Relaxed structures: P63/mmc Ti2AlC(0001) on Pnnm In4Te3(010)

15 cells of Ti2AlC(0001) on 2 of In4Te3(010), with [11-20] along [001]; the film is strained by −2.8% and −2.9% in the plane and +1.5% along its normal. The learned potential PET-MAD placed the film on the substrate, for up to three pairs of terminations. DFT then relaxed up to 6 Å on each side of the interface, with the rest of the substrate held and the rest of the film rigid, and the same atoms of each slab alone.

The interface (30 Al, 30 C, 48 In, 36 Te and 60 Ti atoms), relaxed in r2SCAN+rVV10:
204
Lattice="-8.8999 0 0 -4.45 -12.8343 0 0 0 51.2" pbc="T T F"
Te -8.902 -4.59 6.568
Te -4.452 -4.59 6.568
In -8.903 -1.486 6.99
In -4.453 -1.486 6.99
In -6.678 -4.644 8.327
In -2.228 -4.644 8.327
Te -6.675 -1.88 9.348
Te -2.225 -1.88 9.348
In -6.668 -6.073 10.721
In -2.218 -6.073 10.721
Te -11.117 -11.062 11.119
Te -6.667 -11.062 11.119
In -8.902 -1.93 11.316
In -4.452 -1.93 11.316
Te -8.895 -4.679 12.086
Te -4.445 -4.679 12.086
In -11.129 -8.464 12.241
In -6.679 -8.464 12.241
In -8.889 -12.258 12.586
In -4.439 -12.258 12.586
Te -8.9 -8.214 14.113
Te -4.45 -8.214 14.113
Te -6.675 -1.911 14.425
Te -2.225 -1.911 14.425
In -6.675 -5.079 14.497
In -2.225 -5.079 14.497
In -8.9 -10.96 15.05
In -4.45 -10.96 15.05
In -8.9 -1.874 16.213
In -4.45 -1.874 16.213
Te -11.125 -10.923 16.838
Te -6.675 -10.923 16.838
In -11.125 -7.755 16.766
In -6.675 -7.755 16.766
Te -8.9 -4.62 17.15
Te -4.45 -4.62 17.15
In -8.9 -0.322 18.53
In -4.45 -0.322 18.53
In -6.675 -4.424 19.02
In -2.225 -4.424 19.02
Te -8.9 -8.17 19.187
Te -4.45 -8.17 19.187
Te -6.675 -1.753 19.965
Te -2.225 -1.753 19.965
In -8.9 -10.842 20.132
In -4.45 -10.842 20.132
In -11.125 -6.739 20.622
In -6.675 -6.739 20.622
Te -11.125 -11.037 22.002
Te -6.675 -11.037 22.002
Te -8.9 -4.506 22.314
Te -4.45 -4.506 22.314
In -8.9 -1.338 22.386
In -4.45 -1.338 22.386
In -11.125 -8.291 22.939
In -6.675 -8.291 22.939
In -6.675 -4.543 24.102
In -2.225 -4.543 24.102
In -8.9 -11.496 24.655
In -4.45 -11.496 24.655
Te -8.9 -8.328 24.727
Te -4.45 -8.328 24.727
Te -6.675 -1.797 25.039
Te -2.225 -1.797 25.039
In -6.631 -5.886 26.585
In -2.092 -5.855 26.603
Te -11.195 -10.952 26.911
Te -6.718 -10.986 26.907
In -4.45 -2.097 26.865
In -8.901 -1.902 26.933
In -7.349 -8.331 27.936
Te -4.395 -4.656 28.024
Te -8.816 -4.489 28.028
In -8.955 -12.421 28.124
In -10.866 -8.334 28.093
In -4.491 -12.279 28.437
In -7.714 -9.336 30.654
In -9.487 -11.866 30.782
In -4.989 -10.765 30.774
In -11.179 -9.16 30.781
Te -6.212 -6.431 30.945
Te -6.906 -1.592 30.926
Te -3.015 -1.624 30.94
Te -10.751 -5.894 31.005
Ti -4.96 -12.729 33.139
Ti -9.42 -10.145 33.133
Ti -7.929 -7.586 33.127
Ti -4.954 -7.615 33.118
Ti -3.474 -5.036 33.139
Ti -4.971 -2.438 33.09
Ti -10.922 -12.705 33.166
Ti -7.902 -12.713 33.152
Ti -12.378 -10.169 33.193
Ti -6.445 -10.193 33.16
Ti -10.907 -7.594 33.224
Ti -9.421 -5.006 33.212
Ti -6.458 -4.988 33.183
Ti -7.941 -2.486 33.22
Ti -1.97 -2.491 33.212
C -10.89 -11.01 34.326
C -7.935 -11.01 34.307
C -4.966 -11.039 34.343
C -3.484 -8.461 34.333
C -9.407 -8.437 34.309
C -6.444 -8.445 34.267
C -7.921 -5.88 34.304
C -4.968 -5.889 34.291
C -6.44 -3.292 34.331
C -3.485 -3.32 34.286
C -7.939 -0.753 34.325
C -1.984 -0.757 34.317
C -4.96 -0.746 34.264
C -10.905 -5.869 34.374
C -9.409 -3.33 34.385
Ti -12.38 -11.876 35.504
Ti -9.406 -11.875 35.483
Ti -6.452 -11.877 35.498
Ti -10.885 -9.308 35.504
Ti -7.927 -9.299 35.474
Ti -4.976 -9.307 35.488
Ti -9.402 -6.737 35.507
Ti -6.441 -6.743 35.479
Ti -3.498 -6.742 35.5
Ti -7.918 -4.176 35.533
Ti -4.958 -4.167 35.487
Ti -2.014 -4.166 35.527
Ti -9.413 -1.602 35.525
Ti -6.432 -1.592 35.494
Ti -3.492 -1.609 35.478
Al -10.896 -12.724 37.788
Al -7.929 -12.724 37.788
Al -4.962 -12.724 37.788
Al -12.379 -10.158 37.788
Al -9.412 -10.158 37.788
Al -6.446 -10.158 37.788
Al -10.896 -7.591 37.788
Al -7.929 -7.591 37.788
Al -4.962 -7.591 37.788
Al -9.412 -5.024 37.788
Al -6.446 -5.024 37.788
Al -3.479 -5.024 37.788
Al -7.929 -2.457 37.788
Al -4.962 -2.457 37.788
Al -1.996 -2.457 37.788
Ti -12.374 -11.867 40.059
Ti -9.407 -11.867 40.059
Ti -6.441 -11.867 40.059
Ti -10.89 -9.301 40.059
Ti -7.924 -9.301 40.059
Ti -4.957 -9.301 40.059
Ti -9.407 -6.734 40.059
Ti -6.441 -6.734 40.059
Ti -3.474 -6.734 40.059
Ti -7.924 -4.167 40.059
Ti -4.957 -4.167 40.059
Ti -1.991 -4.167 40.059
Ti -9.407 -1.6 40.059
Ti -6.441 -1.6 40.059
Ti -3.474 -1.6 40.059
C -10.89 -11.011 41.231
C -7.924 -11.011 41.231
C -4.957 -11.011 41.231
C -9.407 -8.444 41.231
C -6.44 -8.444 41.231
C -3.474 -8.444 41.231
C -10.89 -5.877 41.231
C -7.924 -5.877 41.231
C -4.957 -5.877 41.231
C -9.407 -3.31 41.231
C -6.44 -3.31 41.231
C -3.474 -3.31 41.231
C -7.924 -0.744 41.231
C -4.957 -0.744 41.231
C -1.99 -0.744 41.231
Ti -10.89 -12.724 42.412
Ti -7.924 -12.724 42.412
Ti -4.957 -12.724 42.412
Ti -12.374 -10.157 42.412
Ti -9.407 -10.157 42.412
Ti -6.441 -10.157 42.412
Ti -10.89 -7.59 42.412
Ti -7.924 -7.59 42.412
Ti -4.957 -7.59 42.412
Ti -9.407 -5.023 42.412
Ti -6.441 -5.023 42.412
Ti -3.474 -5.023 42.412
Ti -7.924 -2.456 42.412
Ti -4.957 -2.456 42.412
Ti -1.991 -2.456 42.412
Al -12.369 -11.872 44.672
Al -9.403 -11.872 44.672
Al -6.436 -11.872 44.672
Al -10.886 -9.305 44.672
Al -7.919 -9.305 44.672
Al -4.953 -9.305 44.672
Al -9.403 -6.738 44.672
Al -6.436 -6.738 44.672
Al -3.469 -6.738 44.672
Al -7.919 -4.171 44.672
Al -4.953 -4.171 44.672
Al -1.986 -4.171 44.672
Al -9.403 -1.605 44.672
Al -6.436 -1.605 44.672
Al -3.469 -1.605 44.672

The strained slab of P63/mmc Ti2AlC(0001) alone (30 Al, 30 C and 60 Ti atoms), relaxed in r2SCAN+rVV10:
120
Lattice="-8.8999 0 0 -4.45 -12.8343 0 0 0 25.6" pbc="T T F"
Ti -10.919 -12.739 7.034
Ti -7.952 -12.739 7.034
Ti -4.986 -12.739 7.034
Ti -12.403 -10.172 7.034
Ti -9.436 -10.172 7.034
Ti -6.469 -10.172 7.034
Ti -10.919 -7.605 7.034
Ti -7.952 -7.605 7.034
Ti -4.986 -7.605 7.034
Ti -9.436 -5.038 7.034
Ti -6.469 -5.038 7.034
Ti -3.503 -5.038 7.034
Ti -7.953 -2.472 7.034
Ti -4.986 -2.472 7.034
Ti -2.019 -2.472 7.034
C -10.917 -11.026 8.193
C -7.95 -11.026 8.193
C -4.984 -11.026 8.193
C -9.433 -8.459 8.193
C -6.467 -8.459 8.193
C -3.5 -8.459 8.193
C -10.917 -5.892 8.193
C -7.95 -5.892 8.193
C -4.984 -5.892 8.193
C -9.433 -3.325 8.193
C -6.467 -3.325 8.193
C -3.5 -3.325 8.193
C -7.95 -0.758 8.193
C -4.984 -0.758 8.193
C -2.017 -0.758 8.193
Ti -12.399 -11.88 9.38
Ti -9.432 -11.88 9.38
Ti -6.465 -11.88 9.38
Ti -10.915 -9.314 9.38
Ti -7.949 -9.314 9.38
Ti -4.982 -9.314 9.38
Ti -9.432 -6.747 9.38
Ti -6.465 -6.747 9.38
Ti -3.499 -6.747 9.38
Ti -7.949 -4.18 9.38
Ti -4.982 -4.18 9.38
Ti -2.015 -4.18 9.38
Ti -9.432 -1.613 9.38
Ti -6.465 -1.613 9.38
Ti -3.499 -1.613 9.38
Al -10.917 -12.736 11.673
Al -7.951 -12.736 11.673
Al -4.984 -12.736 11.673
Al -12.401 -10.169 11.673
Al -9.434 -10.169 11.673
Al -6.468 -10.169 11.673
Al -10.917 -7.602 11.673
Al -7.951 -7.602 11.673
Al -4.984 -7.602 11.673
Al -9.434 -5.036 11.673
Al -6.468 -5.036 11.673
Al -3.501 -5.036 11.673
Al -7.951 -2.469 11.673
Al -4.984 -2.469 11.673
Al -2.018 -2.469 11.673
Ti -12.396 -11.879 13.944
Ti -9.429 -11.879 13.944
Ti -6.462 -11.879 13.944
Ti -10.912 -9.312 13.944
Ti -7.946 -9.312 13.944
Ti -4.979 -9.312 13.944
Ti -9.429 -6.745 13.944
Ti -6.462 -6.745 13.944
Ti -3.496 -6.745 13.944
Ti -7.946 -4.179 13.944
Ti -4.979 -4.179 13.944
Ti -2.012 -4.179 13.944
Ti -9.429 -1.612 13.944
Ti -6.462 -1.612 13.944
Ti -3.496 -1.612 13.944
C -10.912 -11.023 15.116
C -7.945 -11.023 15.116
C -4.979 -11.023 15.116
C -9.429 -8.456 15.116
C -6.462 -8.456 15.116
C -3.495 -8.456 15.116
C -10.912 -5.889 15.116
C -7.945 -5.889 15.116
C -4.979 -5.889 15.116
C -9.429 -3.322 15.116
C -6.462 -3.322 15.116
C -3.495 -3.322 15.116
C -7.945 -0.755 15.116
C -4.979 -0.755 15.116
C -2.012 -0.755 15.116
Ti -10.912 -12.736 16.297
Ti -7.946 -12.736 16.297
Ti -4.979 -12.736 16.297
Ti -12.396 -10.169 16.297
Ti -9.429 -10.169 16.297
Ti -6.462 -10.169 16.297
Ti -10.912 -7.602 16.297
Ti -7.946 -7.602 16.297
Ti -4.979 -7.602 16.297
Ti -9.429 -5.035 16.297
Ti -6.462 -5.035 16.297
Ti -3.496 -5.035 16.297
Ti -7.946 -2.468 16.297
Ti -4.979 -2.468 16.297
Ti -2.012 -2.468 16.297
Al -12.391 -11.884 18.557
Al -9.425 -11.884 18.557
Al -6.458 -11.884 18.557
Al -10.908 -9.317 18.557
Al -7.941 -9.317 18.557
Al -4.974 -9.317 18.557
Al -9.425 -6.75 18.557
Al -6.458 -6.75 18.557
Al -3.491 -6.75 18.557
Al -7.941 -4.183 18.557
Al -4.974 -4.183 18.557
Al -2.008 -4.183 18.557
Al -9.425 -1.616 18.557
Al -6.458 -1.616 18.557
Al -3.491 -1.616 18.557
